Relaxed structures: Fr2LuAgBr6

One point defect at a time was put into Fr2LuAgBr6: Fr interstitial; H interstitial. The perfect cell has 30 atoms. Its lattice was held, and the atoms relaxed.

Fr2LuAgBr6 (Fm-3m), relaxed in PBEsol:
{"group": "Fm-3m", "cell": {"a": 11.044}, "sites": [["Ag", "4a", 0, 0, 0], ["Br", "24e", 0, 0, 0.2539], ["Fr", "8c", 0.25, 0.25, 0.25], ["Lu", "4b", 0, 0, 0.5]]}

A neutral Fr interstitial in Fr2LuAgBr6 (Fm-3m), 30-atom cell, relaxed in r2SCAN:
{"group": "Immm", "cell": {"a": 7.934, "b": 7.934, "c": 33.662}, "sites": [["Ag", "2c", 0, 0, 0.5], ["Ag", "4i", 0, 0, 0.1651], ["Br", "4i", 0, 0, 0.0818], ["Br", "4i", 0, 0, 0.2496], ["Br", "4i", 0, 0, 0.4105], ["Br", "8n", 0.2173, 0.2938, 0.5], ["Br", "16o", 0.2394, 0.2491, 0.3285], ["Fr", "2d", 0, 0.5, 0], ["Fr", "4j", 0, 0.5, 0.1087], ["Fr", "4j", 0, 0.5, 0.2502], ["Fr", "4j", 0, 0.5, 0.4129], ["Lu", "2a", 0, 0, 0], ["Lu", "4i", 0, 0, 0.3299]]}

A neutral Fr interstitial in Fr2LuAgBr6 (Fm-3m), 30-atom cell, relaxed in PBEsol:
{"group": "Immm", "cell": {"a": 7.809, "b": 7.809, "c": 33.132}, "sites": [["Ag", "2c", 0, 0, 0.5], ["Ag", "4i", 0, 0, 0.1649], ["Br", "4i", 0, 0, 0.0824], ["Br", "4i", 0, 0, 0.2491], ["Br", "4i", 0, 0, 0.4113], ["Br", "8n", 0.2138, 0.2937, 0.5], ["Br", "16o", 0.2407, 0.2513, 0.3283], ["Fr", "2d", 0, 0.5, 0], ["Fr", "4j", 0, 0.5, 0.1092], ["Fr", "4j", 0, 0.5, 0.2502], ["Fr", "4j", 0, 0.5, 0.4128], ["Lu", "2a", 0, 0, 0], ["Lu", "4i", 0, 0, 0.3301]]}

A neutral H interstitial in Fr2LuAgBr6 (Fm-3m), 30-atom cell, spin-polarized, relaxed in r2SCAN:
{"group": "Immm", "cell": {"a": 7.934, "b": 7.934, "c": 33.662}, "sites": [["Ag", "2c", 0, 0, 0.5], ["Ag", "4i", 0, 0, 0.1665], ["Br", "4i", 0, 0, 0.0816], ["Br", "4i", 0, 0, 0.2516], ["Br", "4i", 0, 0, 0.4144], ["Br", "8n", 0.2471, 0.2416, 0], ["Br", "16o", 0.2438, 0.2447, 0.3328], ["Fr", "4j", 0, 0.5, 0.0869], ["Fr", "4j", 0, 0.5, 0.25], ["Fr", "4j", 0, 0.5, 0.4165], ["H", "2d", 0, 0.5, 0], ["Lu", "2a", 0, 0, 0], ["Lu", "4i", 0, 0, 0.333]]}

A neutral H interstitial in Fr2LuAgBr6 (Fm-3m), 30-atom cell, spin-polarized, relaxed in PBEsol:
{"group": "Immm", "cell": {"a": 7.809, "b": 7.809, "c": 33.132}, "sites": [["Ag", "2c", 0, 0, 0.5], ["Ag", "4i", 0, 0, 0.1665], ["Br", "4i", 0, 0, 0.0821], ["Br", "4i", 0, 0, 0.2511], ["Br", "4i", 0, 0, 0.415], ["Br", "8n", 0.2474, 0.2448, 0], ["Br", "16o", 0.2455, 0.2465, 0.3328], ["Fr", "4j", 0, 0.5, 0.0867], ["Fr", "4j", 0, 0.5, 0.25], ["Fr", "4j", 0, 0.5, 0.4164], ["H", "2d", 0, 0.5, 0], ["Lu", "2a", 0, 0, 0], ["Lu", "4i", 0, 0, 0.3331]]}
